Relaxed crystal structures

Zr2MoB2 (P4/mbm), relaxed in r2SCAN:
{"group": "P4/mbm", "cell": {"a": 6.342, "c": 3.419}, "sites": [["Mo", "2a", 0, 0, 0], ["Zr", "4h", 0.1852, 0.6852, 0.5], ["B", "4g", 0.3991, 0.8991, 0]]}

ZrMoB2 (Pmc21), relaxed in r2SCAN:
{"group": "Pmc2_1", "cell": {"a": 3.176, "b": 4.818, "c": 6.156}, "sites": [["Zr", "2a", 0, 0.8711, 0.177], ["Mo", "2b", 0.5, 0.6136, 0.8263], ["B", "2a", 0, 0.3575, 0.0404], ["B", "2b", 0.5, 0.1786, 0.9839]]}

Zr4MoSiB2 (I4/mcm), relaxed in r2SCAN:
{"group": "I4/mcm", "cell": {"a": 6.458, "c": 12.424}, "sites": [["Zr", "16l", 0.1787, 0.6787, 0.1302], ["Mo", "4c", 0, 0, 0], ["Si", "4a", 0, 0, 0.25], ["B", "8h", 0.3946, 0.8946, 0]]}

ZrFeBe2 (R-3m), relaxed in r2SCAN:
{"group": "R-3m", "cell": {"a": 4.782, "c": 22.902}, "sites": [["Zr", "3a", 0, 0, 0], ["Zr", "6c", 0, 0, 0.1435], ["Fe", "3b", 0, 0, 0.5], ["Fe", "6c", 0, 0, 0.3304], ["Be", "18h", 0.4936, 0.5064, 0.0822]]}

ZrFeBe2 (R-3m), no spin, relaxed in r2SCAN:
{"group": "R-3m", "cell": {"a": 4.724, "c": 22.385}, "sites": [["Zr", "3a", 0, 0, 0], ["Zr", "6c", 0, 0, 0.1451], ["Fe", "3b", 0, 0, 0.5], ["Fe", "6c", 0, 0, 0.3301], ["Be", "18h", 0.4917, 0.5083, 0.0797]]}

ZrNb2B2 (Pmmn), no spin, relaxed in r2SCAN:
{"group": "Pmmn", "origin": 2, "cell": {"a": 3.291, "b": 3.177, "c": 26.339}, "sites": [["Nb", "2a", 0.25, 0.25, 0.0348], ["Nb", "2b", 0.25, 0.75, 0.1313], ["Nb", "2b", 0.25, 0.75, 0.7991], ["Nb", "2a", 0.25, 0.25, 0.7027], ["B", "2a", 0.25, 0.25, 0.9362], ["B", "2b", 0.25, 0.75, 0.8976], ["B", "2b", 0.25, 0.75, 0.2301], ["B", "2a", 0.25, 0.25, 0.2684], ["Zr", "2a", 0.25, 0.25, 0.3741], ["Zr", "2a", 0.25, 0.25, 0.5424]]}

Hf3Zr4Co2B10 (Cmmm), no spin, relaxed in r2SCAN:
{"group": "Cmmm", "cell": {"a": 3.151, "b": 39.265, "c": 3.485}, "sites": [["Hf", "2a", 0, 0, 0], ["Co", "4j", 0, 0.5367, 0.5], ["Hf", "4i", 0, 0.0761, 0], ["Zr", "4i", 0, 0.6445, 0], ["Zr", "4i", 0, 0.2147, 0], ["B", "4j", 0, 0.5972, 0.5], ["B", "4j", 0, 0.121, 0.5], ["B", "4j", 0, 0.1682, 0.5], ["B", "4j", 0, 0.6915, 0.5], ["B", "4j", 0, 0.7384, 0.5]]}

ZrMo2Be2 (P4/mbm), relaxed in r2SCAN:
{"group": "P4/mbm", "cell": {"a": 6.469, "c": 3.277}, "sites": [["Zr", "2a", 0, 0, 0], ["Mo", "4h", 0.1752, 0.6752, 0.5], ["Be", "4g", 0.3878, 0.8878, 0]]}

Zr2Nb2MoB4 (Immm), no spin, relaxed in r2SCAN:
{"group": "Immm", "cell": {"a": 3.373, "b": 3.195, "c": 21.187}, "sites": [["Mo", "2a", 0, 0, 0], ["Zr", "4i", 0, 0, 0.5801], ["Nb", "4j", 0.5, 0, 0.2069], ["B", "4i", 0, 0, 0.1251], ["B", "4j", 0.5, 0, 0.6719]]}

TaVB2 (Amm2), no spin, relaxed in r2SCAN:
{"group": "Amm2", "cell": {"a": 3.06, "b": 3.171, "c": 8.381}, "sites": [["Ta", "2a", 0, 0, 0.146], ["V", "2b", 0.5, 0, 0.8535], ["B", "2a", 0, 0, 0.4325], ["B", "2b", 0.5, 0, 0.5517]]}

Zr3Ta2BeSi3 (P63/mcm), no spin, relaxed in r2SCAN:
{"group": "P6_3/mcm", "cell": {"a": 7.94, "c": 5.439}, "sites": [["Zr", "6g", 0.2658, 0, 0.25], ["Ta", "4d", "1/3", "2/3", 0], ["Si", "6g", 0.6097, 0, 0.25], ["Be", "2b", 0, 0, 0]]}
